Relaxed surfaces of YFeO3 (Pnma)

Miller indices refer to the conventional cell with roughly a = 5.6 Å, b = 7.6 Å, c = 5.3 Å. A slab's termination, or an adsorbate's site, needn't be the most stable one. Unless it was free, the lattice is the bulk crystal's, which may come from another functional.

A (121) slab (16 Fe, 48 O and 16 Y atoms), relaxed in r2SCAN+U:
80
Lattice="7.7018 0 0 -0.4469 10.8304 0 0 0 25.7415" pbc="T T F"
O 7.049 9.157 7.747
O 3.772 1.817 7.896
O -0.128 3.484 7.939
O 3.948 7.17 7.989
O 2.012 5.134 8.239
Y 1.963 2.872 8.631
Y 5.666 2.806 8.732
Fe 0.173 5.177 8.821
Fe -0.273 10.581 8.786
Fe 4.032 0.195 8.859
O 6.024 0.58 8.946
Fe 3.773 5.529 8.928
Y 5.828 7.88 8.932
O 1.798 10.245 8.871
Y 2.165 8.055 9.007
O 5.801 5.291 9.175
O 0.228 7.026 9.585
O 0.816 1.469 9.926
O 3.626 3.751 9.901
O 4.183 9.203 9.851
O 0.558 4.307 10.524
O 3.192 6.544 10.461
O 7.183 9.673 10.505
O 3.829 0.939 10.648
O 6.012 2.677 10.935
Y 1.897 0.037 11.334
Y 5.907 0.149 11.26
O 5.779 7.37 11.372
Fe 0.257 2.606 11.523
Y 6.244 5.161 11.532
Fe -0.039 7.989 11.46
Fe 3.91 8.07 11.513
O 1.891 8.637 11.47
Fe 4.094 2.682 11.561
Y 2.248 5.098 11.846
O 2.172 2.698 12.159
O 7.624 0.932 12.531
O 4.356 4.447 12.503
O 0.497 6.365 12.513
O 4.436 9.579 12.682
O 7.34 3.807 13.059
O 4.599 1.624 13.211
O 3.577 7.022 13.228
O -0.282 8.94 13.239
O 1.903 10.688 13.582
Y 1.827 8.288 13.895
Fe 0.165 5.316 14.228
Y 5.532 8.225 14.209
Fe -0.02 10.705 14.18
Fe 3.818 10.78 14.218
O 2.184 4.749 14.271
Fe 4.114 5.397 14.281
Y 2.624 2.519 14.408
O 5.997 6.016 14.369
Y 6.316 2.407 14.481
O 5.765 10.709 14.806
O 0.692 1.617 15.094
O 4.593 3.713 15.237
O 3.516 9.08 15.218
O 0.882 6.842 15.28
O 3.705 1.087 15.816
O 0.448 9.635 15.841
O -0.109 4.184 15.89
O 3.847 6.36 16.156
O 5.975 8.096 16.567
Y 1.91 5.331 16.735
O 6.199 1.976 16.796
Y 5.949 5.506 16.809
Fe 0.301 7.858 16.814
Fe 0.49 2.361 16.882
O 2.277 3.142 16.87
Fe 3.901 8.209 16.92
Fe 4.347 2.805 16.956
Y 6.11 10.581 17.009
Y 2.112 10.514 17.11
O 2.062 8.253 17.502
O 0.75 0.739 17.845
O 0.126 6.216 17.753
O 4.202 9.903 17.802
O 4.727 4.229 17.995

A (100) slab (8 Fe, 24 O and 8 Y atoms), relaxed in r2SCAN+U:
40
Lattice="5.2856 0 0 0 7.6275 0 0 0 25.8967" pbc="T T F"
O 1.779 3.96 7.904
O 1.779 7.482 7.903
O 4.731 5.721 8.435
Y 2.492 1.907 8.537
Fe 0.115 3.949 8.829
Fe 0.115 7.493 8.829
O 0.333 1.907 8.859
Y 2.617 5.721 8.983
O 3.693 0.424 9.84
O 3.693 3.39 9.84
O 0.981 4.259 10.523
O 0.981 7.183 10.523
Y 5.114 1.907 11.129
O 3.246 5.721 11.272
Fe 2.648 3.852 11.518
Fe 2.648 7.59 11.518
O 2.039 1.907 11.66
Y 0.075 5.721 12.015
O 4.244 0.439 12.649
O 4.244 3.375 12.649
O 1.601 4.253 13.247
O 1.601 7.189 13.247
Y 2.718 1.907 13.881
O 4.682 5.721 14.237
Fe 0.005 0.038 14.379
Fe 0.005 3.776 14.379
O 0.604 1.907 14.625
Y 2.471 5.721 14.768
O 3.624 0.445 15.374
O 3.624 3.369 15.374
O 1.051 4.238 16.057
O 1.051 7.203 16.057
Y 5.26 1.907 16.914
O 2.976 5.721 17.038
Fe 2.758 0.135 17.068
Fe 2.758 3.679 17.068
Y 5.135 5.721 17.36
O 2.088 1.907 17.462
O 4.422 0.146 17.993
O 4.422 3.668 17.993

A (001) slab (8 Fe, 24 O and 8 Y atoms), relaxed in r2SCAN+U:
40
Lattice="5.6018 0 0 0 7.6275 0 0 0 25.2676" pbc="T T F"
O 4.683 0.168 7.852
O 4.682 3.637 7.857
O 2.943 5.719 8.258
Y 0.183 1.902 8.604
Fe 2.967 3.842 8.709
Y 5.246 5.716 8.676
Fe 2.968 7.596 8.705
O 2.465 1.905 8.918
O 1.124 4.237 9.698
O 1.122 7.203 9.696
O 3.853 4.191 10.399
O 3.853 7.253 10.397
O 5.313 1.907 10.704
Y 2.366 5.723 11.16
Fe 5.598 3.82 11.328
Fe 5.598 7.622 11.327
Y 3.137 1.908 11.381
O 0.203 5.721 11.923
O 1.659 0.486 12.336
O 1.658 3.327 12.338
O 4.459 0.487 12.929
O 4.46 3.328 12.931
O 3.004 5.72 13.345
Y 0.336 1.905 13.887
Fe 2.797 3.82 13.941
Fe 2.797 7.621 13.939
Y 5.167 5.718 14.108
O 2.512 1.907 14.564
O 1.052 4.188 14.871
O 1.052 7.25 14.869
O 3.923 4.239 15.572
O 3.925 7.204 15.569
O 5.266 1.909 16.35
Fe 0.167 3.845 16.563
Y 2.445 5.725 16.591
Fe 0.166 7.599 16.559
Y 2.984 1.912 16.664
O 0.142 5.722 17.01
O 1.881 0.176 17.41
O 1.882 3.646 17.415

A (120) slab (16 Fe, 48 O and 16 Y atoms), relaxed in r2SCAN+U:
80
Lattice="5.2856 0 0 0 13.5536 0 0 0 27.5199" pbc="T T F"
O 4.465 1.007 7.732
O 1.143 8.111 7.964
O 3.313 5.791 8.194
Y 5.22 12.603 8.169
O 3.932 10.699 8.269
Fe 5.212 2.537 8.435
O 2.035 12.868 8.43
Y 0.068 6.19 8.542
Fe 5.201 9.362 8.516
O 0.913 4.116 8.733
O 3.688 3.094 9.39
Fe 2.656 4.759 9.58
O 1.099 10.419 9.573
Y 2.806 1.022 9.655
O 4.537 8.039 9.733
Fe 2.713 11.552 9.717
Y 2.395 8.406 9.928
O 0.675 1.623 9.987
O 4.303 12.775 10.12
O 1.542 6.434 10.399
O 4.246 5.471 10.811
O 3.296 10.271 11.159
O 1.654 12.726 11.174
Y 5.186 3.455 11.259
Fe 5.233 7.099 11.425
Fe 0.053 0.363 11.483
O 2.043 3.901 11.491
O 3.674 1.448 11.702
Y 0.139 10.846 11.665
O 1.038 8.773 11.941
O 3.668 7.763 12.417
Y 2.718 5.695 12.677
O 1.008 1.512 12.757
Fe 2.693 9.421 12.9
O 4.724 12.619 12.881
Fe 2.621 2.652 12.954
O 0.586 6.22 13.087
O 4.226 3.816 13.249
Y 2.582 13.137 13.199
O 1.674 11.074 13.595
O 4.317 10.1 13.924
O 1.584 3.806 14.271
Y 5.224 8.038 14.322
O 3.229 1.402 14.432
Fe 5.264 4.969 14.566
O 2.081 8.556 14.638
Fe 0.05 11.754 14.621
Y 0.076 1.926 14.843
O 3.651 6.109 14.762
O 1.026 13.412 15.102
O 3.681 12.402 15.578
O 1.031 6.174 15.818
Y 2.782 10.329 15.855
O 4.686 3.72 16.028
Fe 2.696 7.258 16.037
Fe 2.59 0.523 16.095
Y 2.543 4.167 16.261
O 4.296 8.449 16.345
O 0.653 10.904 16.36
O 1.603 2.151 16.708
O 4.185 1.187 17.12
O 1.661 8.4 17.4
O 3.318 5.998 17.532
Y 5.038 12.769 17.593
Fe 0.07 9.623 17.804
O 1.895 13.136 17.787
Fe 0.014 2.863 17.94
Y 0.163 6.599 17.866
O 3.743 10.757 17.947
O 1.046 4.528 18.13
O 3.555 3.505 18.786
Y 2.711 1.432 18.979
Fe 2.558 11.813 19.004
Fe 2.57 5.085 19.085
O 4.678 8.307 19.089
O 0.671 1.83 19.326
O 1.289 10.476 19.251
Y 2.577 8.572 19.353
O 3.786 13.064 19.556
O 1.823 6.614 19.787
